Relaxed structures from a DFT study of C at the Σ27 (115)[1-10] symmetric tilt grain boundary in fcc Cu

They can include metastable forms and reference structures, such as a clean host or a free molecule. Learned potentials proposed many of the starting structures, and made any amorphous part.

A slab (Cu216), relaxed in r2SCAN with the first 30 atoms held:
216
Lattice="7.5851 0 0 0 13.1378 0 0 0 37.52" pbc="T T F"
Cu 1.266 6.223 17.369
Cu 3.794 6.223 17.369
Cu 6.323 6.223 17.369
Cu 1.266 12.188 17.697
Cu 3.794 12.188 17.697
Cu 6.323 12.188 17.697
Cu 0.002 4.132 17.846
Cu 2.53 4.132 17.846
Cu 5.058 4.132 17.846
Cu 1.266 9.626 17.923
Cu 3.794 9.626 17.923
Cu 6.323 9.626 17.923
Cu 0.002 1.092 18.563
Cu 2.53 1.092 18.563
Cu 5.058 1.092 18.563
Cu 0.002 7.661 18.952
Cu 2.53 7.661 18.952
Cu 5.058 7.661 18.952
Cu 1.266 3.057 19.593
Cu 3.794 3.057 19.593
Cu 6.323 3.057 19.593
Cu 0.002 10.701 19.669
Cu 2.53 10.701 19.669
Cu 5.058 10.701 19.669
Cu 1.266 5.619 19.819
Cu 3.794 5.619 19.819
Cu 6.323 5.619 19.819
Cu 1.266 12.792 20.146
Cu 3.794 12.792 20.146
Cu 6.323 12.792 20.146
Cu 2.509 5.432 6.444
Cu 5.038 5.431 6.444
Cu 7.566 5.432 6.444
Cu 1.252 9.651 7.022
Cu 3.781 9.65 7.022
Cu 6.309 9.65 7.022
Cu 2.508 3.035 7.091
Cu 5.036 3.034 7.092
Cu 7.565 3.035 7.091
Cu 1.246 7.227 7.576
Cu 3.775 7.226 7.577
Cu 6.303 7.226 7.577
Cu 2.512 0.64 7.728
Cu 5.04 0.639 7.729
Cu 7.569 0.64 7.728
Cu 2.516 11.37 8.275
Cu 5.045 11.37 8.275
Cu 7.573 11.37 8.275
Cu 1.245 4.743 8.408
Cu 3.774 4.742 8.408
Cu 6.302 4.742 8.408
Cu 2.516 8.917 8.971
Cu 5.044 8.917 8.971
Cu 7.572 8.917 8.971
Cu 1.247 2.288 9.102
Cu 3.775 2.288 9.102
Cu 6.304 2.288 9.102
Cu 2.513 6.497 9.673
Cu 5.042 6.497 9.674
Cu 7.57 6.497 9.674
Cu 1.252 12.994 9.739
Cu 3.78 12.994 9.74
Cu 6.309 12.994 9.74
Cu 1.256 10.625 10.39
Cu 3.784 10.625 10.391
Cu 6.313 10.625 10.391
Cu 2.514 3.996 10.451
Cu 5.042 3.996 10.451
Cu 7.571 3.997 10.451
Cu 1.254 8.228 11.014
Cu 3.783 8.228 11.014
Cu 6.311 8.228 11.015
Cu 2.517 1.526 11.176
Cu 5.045 1.526 11.176
Cu 7.574 1.526 11.176
Cu 1.256 5.754 11.699
Cu 3.784 5.754 11.699
Cu 6.312 5.754 11.699
Cu 2.522 12.294 11.857
Cu 5.05 12.294 11.858
Cu 7.579 12.294 11.857
Cu 1.258 3.215 12.489
Cu 3.786 3.214 12.489
Cu 6.314 3.214 12.489
Cu 2.525 9.925 12.476
Cu 5.054 9.925 12.477
Cu 7.582 9.925 12.477
Cu 2.526 7.487 13.014
Cu 5.054 7.486 13.014
Cu 7.583 7.487 13.015
Cu 1.258 0.801 13.324
Cu 3.786 0.801 13.324
Cu 6.315 0.801 13.324
Cu 2.527 4.965 13.679
Cu 5.056 4.964 13.679
Cu 7.584 4.965 13.679
Cu 1.263 11.6 14.004
Cu 3.791 11.599 14.003
Cu 6.32 11.599 14.003
Cu 1.266 9.149 14.495
Cu 3.794 9.148 14.495
Cu 6.323 9.148 14.495
Cu 2.527 2.522 14.584
Cu 5.055 2.522 14.584
Cu 7.584 2.522 14.584
Cu 1.268 6.666 14.96
Cu 3.796 6.666 14.96
Cu 6.324 6.666 14.96
Cu 2.525 0.134 15.608
Cu 5.053 0.133 15.609
Cu 7.581 0.134 15.609
Cu 1.265 4.352 15.729
Cu 3.793 4.352 15.729
Cu 6.322 4.352 15.729
Cu 0.001 10.752 16.026
Cu 2.529 10.752 16.026
Cu 5.057 10.752 16.026
Cu 0.005 8.184 16.427
Cu 2.534 8.184 16.427
Cu 5.062 8.184 16.427
Cu 1.263 2.092 16.73
Cu 3.791 2.092 16.73
Cu 6.32 2.092 16.73
Cu 1.263 8.669 20.779
Cu 3.791 8.669 20.779
Cu 6.32 8.669 20.778
Cu 0.006 1.618 21.091
Cu 2.534 1.617 21.091
Cu 5.063 1.618 21.09
Cu 0.001 4.176 21.486
Cu 2.53 4.176 21.486
Cu 5.058 4.176 21.486
Cu 1.265 10.932 21.791
Cu 3.793 10.932 21.791
Cu 6.322 10.932 21.791
Cu 2.524 6.698 21.89
Cu 5.052 6.698 21.89
Cu 7.581 6.698 21.89
Cu 1.268 0.108 22.562
Cu 3.797 0.108 22.562
Cu 6.325 0.108 22.562
Cu 2.526 9.095 22.916
Cu 5.055 9.095 22.916
Cu 7.583 9.095 22.916
Cu 1.267 2.578 23.034
Cu 3.795 2.578 23.034
Cu 6.323 2.578 23.034
Cu 1.263 5.013 23.505
Cu 3.792 5.013 23.505
Cu 6.32 5.013 23.505
Cu 0 11.553 23.845
Cu 2.528 11.553 23.845
Cu 5.057 11.553 23.845
Cu 1.257 7.357 24.148
Cu 3.786 7.357 24.147
Cu 6.314 7.357 24.147
Cu 2.527 0.925 24.519
Cu 5.055 0.925 24.519
Cu 7.584 0.926 24.519
Cu 1.259 9.79 24.993
Cu 3.787 9.79 24.994
Cu 6.316 9.79 24.994
Cu 2.526 3.344 25.073
Cu 5.054 3.344 25.073
Cu 7.583 3.344 25.073
Cu 2.522 5.704 25.628
Cu 5.05 5.704 25.628
Cu 7.578 5.705 25.628
Cu 1.258 12.342 25.835
Cu 3.786 12.342 25.835
Cu 6.314 12.342 25.835
Cu 2.518 8.085 26.262
Cu 5.046 8.085 26.262
Cu 7.575 8.085 26.262
Cu 1.256 1.654 26.542
Cu 3.784 1.654 26.542
Cu 6.313 1.654 26.542
Cu 2.515 10.568 27.024
Cu 5.044 10.568 27.025
Cu 7.572 10.568 27.025
Cu 1.256 4.063 27.182
Cu 3.785 4.063 27.182
Cu 6.313 4.063 27.182
Cu 1.251 6.443 27.698
Cu 3.78 6.443 27.698
Cu 6.308 6.443 27.698
Cu 2.515 13.042 27.891
Cu 5.044 13.042 27.891
Cu 7.572 13.042 27.891
Cu 1.248 8.829 28.301
Cu 3.777 8.829 28.301
Cu 6.305 8.829 28.301
Cu 2.517 2.352 28.581
Cu 5.045 2.352 28.581
Cu 7.574 2.352 28.581
Cu 1.249 11.211 29.097
Cu 3.777 11.211 29.097
Cu 6.306 11.211 29.097
Cu 2.515 4.981 29.313
Cu 5.044 4.981 29.314
Cu 7.572 4.981 29.314
Cu 1.25 0.649 29.977
Cu 3.778 0.649 29.977
Cu 6.307 0.649 29.977
Cu 1.256 7.127 30.049
Cu 3.784 7.127 30.049
Cu 6.312 7.127 30.05
Cu 2.515 9.375 30.355
Cu 5.043 9.375 30.354
Cu 7.571 9.375 30.355
Cu 1.252 3.174 30.469
Cu 3.78 3.174 30.469
Cu 6.309 3.174 30.468
Cu 2.512 11.904 31.02
Cu 5.04 11.904 31.02
Cu 7.569 11.904 31.02
